Relaxed point defects in InWO4 (P2/c)

Each is one defect in a periodic cell, named by the atoms that it adds and removes. Nearby atoms may have rearranged, and its site needn't be the most stable one. Unless it was free, the lattice is the bulk crystal's, which may come from another functional.

One O vacancy (In16O63W16), relaxed in r2SCAN:
95
Lattice="0.1523 5.8565 -10.0774 -0.3046 0 20.1547 10.9344 -11.713 10.2015" pbc="T T T"
O 1.369 3.859 -7.014
O 1.343 2.421 -4.47
In 0.14 4.167 -3.753
W 2.645 1.29 -3.742
O 1.477 0.837 -2.215
O 1.285 3.848 -1.951
In 0.082 2.026 -1.185
O 3.458 0.725 -0.232
O 1.393 -0.427 0.281
O 1.249 2.369 0.555
O 7.475 -3.639 0.751
In 0.43 4.707 0.962
In 5.336 -1.417 1.258
W 2.526 1.273 1.276
W 8.696 -4.699 1.41
O 3.413 -0.335 2.259
O 9.733 -6.348 2.388
O 1.382 0.822 2.811
O 7.705 -5.226 2.963
O 1.242 3.932 3.032
In 0.021 2.112 3.712
W 2.461 -0.821 3.802
W 8.604 -6.768 3.946
In 5.948 -3.923 3.875
O 3.624 -1.922 4.46
O 9.926 -7.885 4.667
O 3.362 0.747 4.785
O 9.789 -5.056 4.907
O 1.327 -0.421 5.335
O 7.729 -6.239 5.473
O 1.167 2.411 5.544
O 7.5 -3.573 5.789
In 5.326 -1.559 6.266
W 2.415 1.266 6.278
In 0.001 4.196 6.317
W 8.687 -4.666 6.431
O 3.61 -3.416 6.977
O 9.893 -9.374 7.189
O 3.367 -0.37 7.27
O 9.716 -6.325 7.424
O 1.307 0.797 7.844
O 7.73 -5.157 8.001
O 1.156 3.854 8.101
O 7.433 -7.922 8.366
W 2.422 -0.845 8.768
In -0.024 2.08 8.835
In 5.902 -3.969 8.949
W 8.583 -6.777 8.971
O 3.476 -1.932 9.591
O 9.859 -7.891 9.694
O 3.1 0.667 9.864
O 9.814 -5.119 9.987
O 7.69 -6.214 10.487
O 1.117 2.388 10.653
O 7.479 -3.569 10.796
W 2.434 1.342 11.44
In -0.105 4.197 11.36
W 8.625 -4.679 11.481
In 5.134 -1.623 11.466
O 3.501 -3.44 11.998
O 9.713 -9.409 12.223
O 3.263 -0.279 12.328
O 9.705 -6.326 12.438
O 1.284 0.901 12.931
O 7.661 -5.154 13.019
O 7.414 -7.897 13.329
W 2.31 -0.817 13.901
In -0.126 2.086 13.912
W 8.562 -6.764 13.953
In 5.784 -4 14.017
O 3.501 -1.911 14.526
O 9.819 -7.897 14.729
O 3.247 0.769 14.901
O 9.672 -5.089 15.002
O 1.195 -0.407 15.41
O 7.63 -6.256 15.484
O 7.337 -3.612 15.882
W 8.524 -4.71 16.518
In 5.036 -1.581 16.463
O 3.399 -3.47 17.016
O 9.763 -9.341 17.25
O 3.203 -0.312 17.376
O 9.56 -6.328 17.516
O 7.528 -5.21 18.059
O 7.279 -7.946 18.378
W 2.239 -0.808 18.926
W 8.385 -6.792 19.048
In 5.734 -3.958 18.994
O 3.407 -1.923 19.561
O 9.703 -7.913 19.769
O 9.509 -5.114 20.043
O 7.461 -6.309 20.548
O 3.462 -3.382 22.048
O 9.698 -9.345 22.295
O 7.189 -7.955 23.508
